Relaxed point defects in Al2MgGeSb4 (I-42m)

Each is one defect in a periodic cell, named by the atoms that it adds and removes. Nearby atoms may have rearranged, and its site needn't be the most stable one. Unless it was free, the lattice is the bulk crystal's, which may come from another functional.

One interstitial H atom (Al12Ge6HMg6Sb24, charge +1), loosely relaxed in r2SCAN+rVV10:
49
Lattice="3.1328 -9.3984 -6.1254 3.1328 9.3984 -6.1254 9.3984 -3.1328 6.1254" pbc="T T T"
Al 6.287 -3.132 -9.201
Sb 7.579 1.32 -7.974
Sb 7.777 -4.749 -7.69
Sb 4.817 -1.457 -7.719
Sb 11.018 -1.522 -7.72
Sb 4.732 4.74 -7.712
H 8.674 2.46 -7.341
Ge 6.249 -6.265 -6.161
Mg 9.415 -3.14 -6.13
Mg 3.128 3.139 -6.105
Ge 6.272 0.005 -6.037
Sb 14.002 -1.528 -4.651
Sb 7.776 -7.75 -4.603
Sb 4.763 -4.741 -4.605
Sb 11.041 -4.749 -4.564
Sb 11.041 1.447 -4.555
Sb 7.715 4.772 -4.552
Sb 4.74 7.74 -4.647
Sb 7.81 -1.521 -4.544
Sb 4.753 1.531 -4.534
Al 6.338 -9.493 -3.203
Al 3.025 -6.193 -3.209
Al 9.407 -6.265 -3.091
Al 6.253 -3.131 -3.074
Al 12.538 -3.114 -3.067
Al 3.12 -0.018 -3.086
Al 9.4 -0.004 -3.03
Al 6.268 3.126 -3.024
Sb 10.916 -7.879 -1.605
Sb 7.92 -4.616 -1.614
Sb 4.64 -1.624 -1.594
Sb 10.929 -1.618 -1.559
Sb 1.623 1.63 -1.615
Sb 7.903 1.63 -1.553
Sb 10.899 4.629 -1.613
Ge 9.392 -9.386 -0.067
Mg 12.552 -6.238 -0.056
Ge 3.132 -3.15 -0.061
Ge 9.412 -3.124 -0.015
Mg 6.265 -0.007 -0.016
Ge 9.414 3.149 -0.001
Mg 6.474 -6.061 0.224
Sb 10.908 -4.657 1.53
Sb 7.891 -1.633 1.539
Sb 10.909 1.642 1.566
Al 9.4 -6.275 3.038
Al 6.263 -3.133 3.033
Al 9.392 0.001 3.032
Mg 9.399 -3.135 6.054

One interstitial H atom (Al12Ge6HMg6Sb24, charge -1), loosely relaxed in r2SCAN+rVV10:
49
Lattice="3.1328 -9.3984 -6.1254 3.1328 9.3984 -6.1254 9.3984 -3.1328 6.1254" pbc="T T T"
Al 6.301 -3.16 -9.217
Al 9.391 -0.019 -9.193
Sb 7.792 -4.784 -7.691
Sb 4.79 -1.543 -7.713
Sb 11.042 -1.535 -7.723
Sb 7.782 1.494 -7.686
Sb 4.812 4.772 -7.687
Ge 6.204 -6.32 -6.197
Mg 3.2 -3.195 -6.136
Mg 9.46 -3.195 -6.132
Ge 6.288 -0.032 -6.119
Ge 12.543 -0.05 -6.107
Mg 3.204 3.084 -6.145
Sb 7.712 -7.79 -4.591
Sb 11.074 -4.837 -4.576
Sb 7.81 -1.56 -4.585
Sb 14.096 -1.559 -4.583
Sb 7.77 4.706 -4.578
Sb 4.766 7.771 -4.603
Sb 4.806 -4.774 -4.546
Sb 4.756 1.436 -4.539
Sb 11.046 1.469 -4.548
Al 3.151 -6.27 -3.074
Al 9.362 -6.305 -3.098
Al 12.565 -3.177 -3.091
Al 9.409 -0.041 -3.075
Al 6.253 3.1 -3.08
Al 9.39 6.182 -3.067
Al 6.238 -3.07 -3.021
Al 3.075 0.036 -2.958
Sb 1.47 1.848 -1.81
Sb 7.89 -4.642 -1.618
Sb 10.946 -1.662 -1.589
Sb 7.953 1.64 -1.621
Sb 10.977 4.666 -1.587
Sb 10.832 -7.853 -1.496
Sb 4.735 -1.478 -1.462
Mg 0.137 0.086 -0.125
Ge 9.5 3.131 -0.057
Mg 6.314 -6.285 -0.011
Ge 9.504 -3.264 -0.039
Ge 3.21 -3.098 -0.01
Mg 6.548 0.141 0.246
Sb 7.928 -1.886 1.514
H 7.814 1.135 1.526
Sb 10.968 1.598 1.503
Sb 11.022 -4.709 1.574
Al 8.88 0.361 2.569
Al 9.437 -6.281 3.051

One interstitial H atom (Al12Ge6HMg6Sb24, atomic moments summing to 0.5 μB), loosely relaxed in r2SCAN+rVV10:
49
Lattice="3.1328 -9.3984 -6.1254 3.1328 9.3984 -6.1254 9.3984 -3.1328 6.1254" pbc="T T T"
Al 6.302 -3.156 -9.218
Al 9.385 -0.019 -9.193
Sb 7.805 -4.778 -7.693
Sb 4.79 -1.546 -7.712
Sb 11.038 -1.538 -7.718
Sb 7.786 1.496 -7.687
Sb 4.814 4.77 -7.688
Ge 6.202 -6.298 -6.22
Mg 3.212 -3.181 -6.123
Mg 9.46 -3.194 -6.122
Ge 6.298 -0.039 -6.138
Ge 12.531 -0.044 -6.113
Mg 3.204 3.089 -6.144
Sb 7.696 -7.781 -4.581
Sb 11.084 -4.844 -4.57
Sb 7.81 -1.557 -4.583
Sb 14.08 -1.551 -4.578
Sb 4.781 1.437 -4.556
Sb 7.765 4.71 -4.576
Sb 4.773 7.767 -4.602
Sb 4.808 -4.78 -4.533
Sb 11.044 1.472 -4.546
Al 3.146 -6.276 -3.076
Al 9.372 -6.31 -3.107
Al 12.564 -3.176 -3.089
Al 9.411 -0.039 -3.081
Al 6.258 3.099 -3.083
Al 9.377 6.177 -3.063
Al 6.252 -3.078 -3.032
Al 3.118 0.024 -3
Sb 1.492 1.795 -1.8
Sb 7.888 -4.661 -1.616
Sb 10.953 -1.653 -1.592
Sb 7.952 1.629 -1.611
Sb 10.981 4.658 -1.578
Sb 10.845 -7.848 -1.475
Sb 4.761 -1.485 -1.448
Ge 9.498 -3.254 -0.071
Mg 0.111 0.084 -0.101
Ge 9.496 3.127 -0.062
Mg 6.305 -6.289 -0.004
Ge 3.208 -3.094 -0.025
Mg 6.536 0.144 0.251
Sb 7.947 -1.9 1.543
H 7.779 1.172 1.522
Sb 10.97 1.589 1.525
Sb 10.998 -4.697 1.577
Al 8.837 0.402 2.538
Al 9.434 -6.286 3.048
